Relaxed surfaces of Ti2Si2AlGe (Amm2)

Miller indices refer to the conventional cell with roughly a = 3.6 Å, b = 3.6 Å, c = 13.7 Å. A slab's termination, or an adsorbate's site, needn't be the most stable one. Unless it was free, the lattice is the bulk crystal's, which may come from another functional.

A (001) slab (2 Al, 2 Ge, 4 Si and 4 Ti atoms), relaxed in RPBE with the first 4 atoms held:
12
Lattice="3.6582 0 0 0 3.6743 0 0 0 26.4179" pbc="T T F"
Ge 1.829 0 12.1
Al 0 1.837 12.151
Ti 1.829 1.837 14.267
Si 0 0 14.752
Ti 1.829 0 7.626
Si 0 1.837 7.701
Si 1.829 1.837 9.546
Ti 0 0 9.964
Si 1.829 0 16.443
Ti 0 1.837 16.887
Al 0 0 18.935
Ge 1.829 1.837 19.122

A (001) slab with H added as an adsorbate (4 Al, 4 Ge, 1 H, 8 Si and 8 Ti atoms), relaxed in RPBE with the first 16 atoms held:
25
Lattice="3.6582 3.6743 0 -3.6582 3.6743 0 0 0 26.4179" pbc="T T F"
Ti -1.829 3.674 6.376
Ti 1.829 3.674 6.376
Si 0 1.837 6.451
Si 0 5.512 6.451
Si -1.829 1.837 8.296
Si 1.829 1.837 8.296
Ti 0 0 8.714
Ti 0 3.674 8.714
Al 0 1.837 10.901
Ge -1.829 3.674 10.85
Ge 1.829 3.674 10.85
Al 0 5.512 10.901
Ti -1.829 1.837 13.017
Ti 1.829 1.837 13.017
Si 0 0 13.502
Si 0 3.674 13.502
Si -1.795 3.674 15.203
Si 1.797 3.674 15.18
Ti 0 1.779 15.636
Ti 0 5.569 15.636
Ge 1.817 1.944 17.661
Al -0.141 3.674 17.735
Ge 1.817 5.404 17.661
Al -3.546 3.674 18.207
H -3.619 3.674 19.805

A (001) slab with H added as an adsorbate (4 Al, 4 Ge, 1 H, 8 Si and 8 Ti atoms), relaxed in RPBE with the first 16 atoms held:
25
Lattice="3.6582 3.6743 0 -3.6582 3.6743 0 0 0 26.4179" pbc="T T F"
Ge -1.829 1.837 6.046
Ge 1.829 1.837 6.046
Al 0 0 6.233
Al 0 3.674 6.233
Ti 0 1.837 8.281
Ti 0 5.512 8.281
Si -1.829 3.674 8.725
Si 1.829 3.674 8.725
Si 0 0 10.416
Si 0 3.674 10.416
Ti -1.829 1.837 10.901
Ti 1.829 1.837 10.901
Al 0 1.837 13.017
Al 0 5.512 13.017
Ge -1.829 3.674 13.068
Ge 1.829 3.674 13.068
Ti 0 0 15.159
Ti 0 3.674 15.215
Si -1.829 1.837 15.637
Si 1.829 1.837 15.637
Si 0 1.719 17.381
Si 0 5.63 17.381
Ti -1.722 3.674 17.635
Ti 1.722 3.674 17.635
H 0 3.674 18.632

A (001) slab (4 Al, 4 Ge, 8 Si and 8 Ti atoms), relaxed in RPBE with the first 16 atoms held:
24
Lattice="3.6582 3.6743 0 -3.6582 3.6743 0 0 0 26.4179" pbc="T T F"
Ti -1.829 3.674 6.376
Ti 1.829 3.674 6.376
Si 0 1.837 6.451
Si 0 5.512 6.451
Si -1.829 1.837 8.296
Si 1.829 1.837 8.296
Ti 0 0 8.714
Ti 0 3.674 8.714
Al 0 1.837 10.901
Ge -1.829 3.674 10.85
Ge 1.829 3.674 10.85
Al 0 5.512 10.901
Ti -1.829 1.837 13.017
Ti 1.829 1.837 13.017
Si 0 0 13.502
Si 0 3.674 13.502
Si -1.828 3.674 15.195
Si 1.827 3.674 15.186
Ti 0 1.833 15.634
Ti 0 5.516 15.634
Al -3.475 3.674 17.686
Al -0.179 3.674 17.678
Ge 1.831 1.989 17.895
Ge 1.831 5.359 17.895
